Relaxed point defects in Ba2InTaO6 (Fm-3m)

Each is one defect in a periodic cell, named by the atoms that it adds and removes. Nearby atoms may have rearranged, and its site needn't be the most stable one. Unless it was free, the lattice is the bulk crystal's, which may come from another functional.

K in place of one Ba atom (Ba11In6KO36Ta6, charge +1), loosely relaxed in r2SCAN:
60
Lattice="8.3045 4.1523 -4.1523 4.1523 -8.3045 -4.1523 -4.1523 -4.1523 -8.3045" pbc="T T T"
In 8.285 -8.292 -16.573
Ba 6.242 -6.229 -14.519
O 1.989 -8.295 -12.475
In 4.159 -8.339 -12.467
O 4.243 -2.136 -12.451
O 6.314 -8.294 -12.444
O 8.296 -6.32 -12.446
O 4.135 -6.143 -12.444
Ta 4.159 -4.163 -12.448
O 6.141 -4.177 -12.43
O -0.086 -8.281 -10.497
Ba 2.138 -6.329 -10.447
Ba 6.252 -6.254 -10.411
O 4.104 -4.169 -10.449
Ba 2.141 -2.008 -10.436
K 1.999 -10.223 -10.317
O 4.16 -8.287 -10.289
O -0.128 -4.208 -10.342
O 8.303 -4.174 -10.31
Ba 6.191 -2.196 -10.342
O 4.081 -0.028 -10.304
Ta 0.161 -4.159 -8.482
O 0.116 -2.199 -8.465
O 8.321 -2.127 -8.417
In 0.018 -8.313 -8.325
Ta 4.183 -8.329 -8.324
O 4.176 -6.331 -8.284
O 0.024 -6.12 -8.334
O 8.315 -6.132 -8.28
In 4.184 -4.165 -8.303
O 6.332 -4.157 -8.296
O 10.302 -4.16 -8.337
Ta 8.317 -4.146 -8.329
O 4.124 -2.006 -8.318
Ta 4.174 0.015 -8.334
In 8.257 0.003 -8.261
O 2.197 -8.28 -8.215
O 2.013 -4.201 -8.161
O 6.14 -0.052 -8.245
O -1.764 -4.1 -7.688
O -0.676 -4.072 -6.581
O 4.318 -8.322 -6.262
Ba 6.231 -6.173 -6.283
O 8.326 -4.086 -6.339
O 4.137 -0.017 -6.331
Ba 6.222 2.075 -6.259
Ba 2.144 -6.304 -6.221
O 4.198 -4.156 -6.161
Ba 6.228 -2.081 -6.23
Ba 2.131 -2.011 -6.246
O 8.315 -0.007 -6.125
O 2.111 -4.144 -4.302
O 4.15 -6.162 -4.198
Ta 4.167 -4.175 -4.178
O 4.161 -2.173 -4.178
O 2.012 -0.005 -4.2
In 4.164 0 -4.205
O 0.036 -2.019 -4.148
O 6.314 0.042 -4.137
Ba 2.07 -2.155 -2.147

K in place of one Ba atom (Ba25In13KO78Ta13, charge -1), relaxed in r2SCAN:
130
Lattice="12.4568 0 -4.1523 4.1523 -12.4568 0 0 4.1523 -12.4568" pbc="T T T"
O 12.458 -8.302 -14.62
O 12.453 0.003 -14.616
Ba 10.374 -6.234 -14.527
Ba 14.553 -6.227 -14.533
Ba 10.374 -2.081 -14.529
Ba 10.382 2.082 -14.526
O 12.455 -4.151 -14.447
O 8.3 -0.004 -14.448
O 6.315 -8.342 -12.492
O 10.298 -8.314 -12.466
In 12.453 -8.306 -12.457
O 8.331 -6.319 -12.492
O 4.122 -6.137 -12.49
O 12.454 -6.143 -12.458
O 10.462 -4.152 -12.458
Ta 12.454 -4.154 -12.457
O 6.135 -4.113 -12.489
O 14.445 -4.15 -12.455
O 4.135 -2.155 -12.468
O 12.453 -2.162 -12.456
O 8.304 -1.995 -12.46
O 1.986 0.006 -12.454
In 4.148 -0.001 -12.458
O 6.311 -0.01 -12.457
Ta 8.3 -0.006 -12.457
O 10.292 -0.006 -12.457
In 12.453 0.001 -12.455
O 8.3 1.986 -12.458
O 4.162 2.155 -12.466
In 4.166 -8.287 -12.44
Ta 8.29 -8.295 -12.446
O 14.608 -8.315 -12.446
Ta 4.159 -4.163 -12.447
In 8.285 -4.17 -12.439
O 12.444 2.155 -12.447
O 8.33 -8.335 -10.471
O 12.451 -4.153 -10.466
O 4.114 -4.118 -10.472
O 8.301 -0.005 -10.467
K 6.224 -6.228 -10.379
Ba 10.353 -6.229 -10.381
Ba 14.531 -6.236 -10.388
Ba 2.078 -2.079 -10.387
Ba 6.224 -2.101 -10.38
Ba 10.373 -2.082 -10.374
Ba 2.074 2.1 -10.38
Ba 6.218 2.077 -10.389
Ba 10.382 2.08 -10.387
O 4.116 -8.337 -10.29
O 12.445 -8.305 -10.295
O 8.337 -4.12 -10.29
O 4.149 0 -10.295
O 12.457 -0.002 -10.293
O 12.449 -10.295 -8.307
Ta 4.159 -8.294 -8.315
O 6.134 -8.335 -8.269
In 8.283 -8.287 -8.321
O 10.457 -8.307 -8.304
Ta 12.447 -8.304 -8.306
O 14.439 -8.306 -8.305
O 4.113 -6.319 -8.272
O 12.447 -6.315 -8.304
O 8.337 -6.137 -8.271
In 4.166 -4.168 -8.323
Ta 8.291 -4.162 -8.315
In 12.453 -4.154 -8.303
O 6.316 -4.123 -8.275
O 10.299 -4.141 -8.294
O 8.31 -2.155 -8.295
O 4.148 -1.992 -8.303
O 12.458 -1.991 -8.303
O 2.159 0.001 -8.304
Ta 4.149 0 -8.307
O 6.14 0.001 -8.305
In 8.302 -0.001 -8.306
O 10.465 0.004 -8.305
Ta 12.457 0 -8.3
O 4.15 1.993 -8.303
O 4.137 -8.316 -6.308
O 12.445 -8.305 -6.315
Ba 6.225 -6.229 -6.253
O 8.309 -4.141 -6.308
O 4.149 0.001 -6.314
O 12.452 -0.002 -6.311
Ba 6.219 -10.375 -6.231
Ba 10.372 -10.376 -6.232
Ba 14.535 -10.373 -6.224
Ba 10.37 -6.221 -6.232
Ba 14.533 -6.233 -6.224
Ba 2.076 -2.079 -6.233
Ba 6.233 -2.08 -6.236
Ba 10.376 -2.078 -6.23
O 8.302 -8.306 -6.144
O 4.148 -4.15 -6.149
O 12.457 -4.152 -6.14
O 8.304 0.006 -6.144
O 12.455 -10.463 -4.153
O 8.302 -10.294 -4.151
In 4.147 -8.305 -4.153
O 6.31 -8.304 -4.153
Ta 8.299 -8.304 -4.152
O 10.291 -8.304 -4.152
In 12.454 -8.303 -4.152
O 14.609 -8.297 -4.165
O 8.301 -6.314 -4.154
O 4.148 -6.143 -4.162
O 2.158 -4.154 -4.158
Ta 4.149 -4.154 -4.159
O 6.138 -4.151 -4.158
In 8.299 -4.151 -4.153
O 4.149 -2.162 -4.16
O 12.45 -2.159 -4.151
In 4.151 0 -4.152
O 6.313 0.003 -4.156
Ta 8.306 0.004 -4.153
O 10.295 0.002 -4.155
O 4.151 -10.467 -4.147
O 12.451 -6.141 -4.15
O 10.462 -4.15 -4.148
Ta 12.453 -4.148 -4.149
O 8.302 -1.987 -4.149
O 1.99 0 -4.149
O 8.303 -8.303 -2.16
O 4.147 -4.153 -2.167
Ba 6.226 -10.38 -2.052
Ba 6.217 -6.235 -2.075
Ba 2.08 -2.072 -2.071
Ba 6.22 -2.072 -2.072
O 4.139 -8.294 -1.998
O 4.161 -0.012 -1.997
